Relaxed structures: I4/mcm Co2B(101) on R-3m SrZrN2(10-14)

3 cells of Co2B(101) on 2 of SrZrN2(10-14), with [10-1] along [1-210]; the film is strained by +3.8% and −4.0% in the plane and +0.1% along its normal. The learned potential PET-MAD placed the film on the substrate, for up to three pairs of terminations. DFT then relaxed up to 6 Å on each side of the interface, with the rest of the substrate held and the rest of the film rigid, and the same atoms of each slab alone.

The strained slab of I4/mcm Co2B(101) alone (21 B and 42 Co atoms), relaxed in r2SCAN+rVV10:
63
Lattice="-6.7395 0 0 -3.3697 -7.0762 0 0 0 24" pbc="T T F"
Co -5.046 -5.167 6.968
Co -1.676 -2.808 6.968
Co -5.046 -0.449 6.968
B -6.471 -6.709 7.233
B -3.101 -4.35 7.233
B -6.471 -1.992 7.233
Co -7.801 -5.141 7.424
Co -4.431 -2.783 7.424
Co -1.061 -0.424 7.424
Co -3.079 -5.928 8.502
Co -6.449 -3.569 8.502
Co -3.079 -1.211 8.502
B -7.823 -6.723 8.758
B -4.453 -4.365 8.758
B -1.084 -2.006 8.758
Co -5.861 -5.928 9.058
Co -2.491 -3.569 9.058
Co -5.861 -1.211 9.058
Co -7.899 -5.152 10.131
Co -4.529 -2.793 10.131
Co -1.16 -0.434 10.131
B -9.301 -6.694 10.4
B -5.931 -4.335 10.4
B -2.562 -1.976 10.4
Co -3.947 -5.153 10.643
Co -7.317 -2.794 10.643
Co -3.947 -0.436 10.643
Co -5.995 -5.92 11.738
Co -2.625 -3.562 11.738
Co -5.995 -1.203 11.738
B -3.995 -6.715 12
B -7.365 -4.356 12
B -3.995 -1.998 12
Co -8.735 -5.92 12.262
Co -5.365 -3.562 12.262
Co -1.995 -1.203 12.262
Co -4.064 -5.151 13.345
Co -7.434 -2.792 13.345
Co -4.064 -0.434 13.345
B -5.434 -6.715 13.608
B -8.804 -4.356 13.608
B -5.434 -1.998 13.608
Co -6.805 -5.151 13.87
Co -3.435 -2.792 13.87
Co -6.805 -0.434 13.87
Co -8.874 -5.92 14.953
Co -5.504 -3.562 14.953
Co -2.134 -1.203 14.953
B -6.874 -6.715 15.215
B -3.504 -4.356 15.215
B -6.874 -1.998 15.215
Co -4.874 -5.92 15.477
Co -8.244 -3.562 15.477
Co -4.874 -1.203 15.477
Co -6.944 -5.151 16.56
Co -3.574 -2.792 16.56
Co -6.944 -0.434 16.56
B -8.314 -6.715 16.823
B -4.944 -4.356 16.823
B -1.574 -1.998 16.823
Co -2.944 -5.151 17.085
Co -6.314 -2.792 17.085
Co -2.944 -0.434 17.085
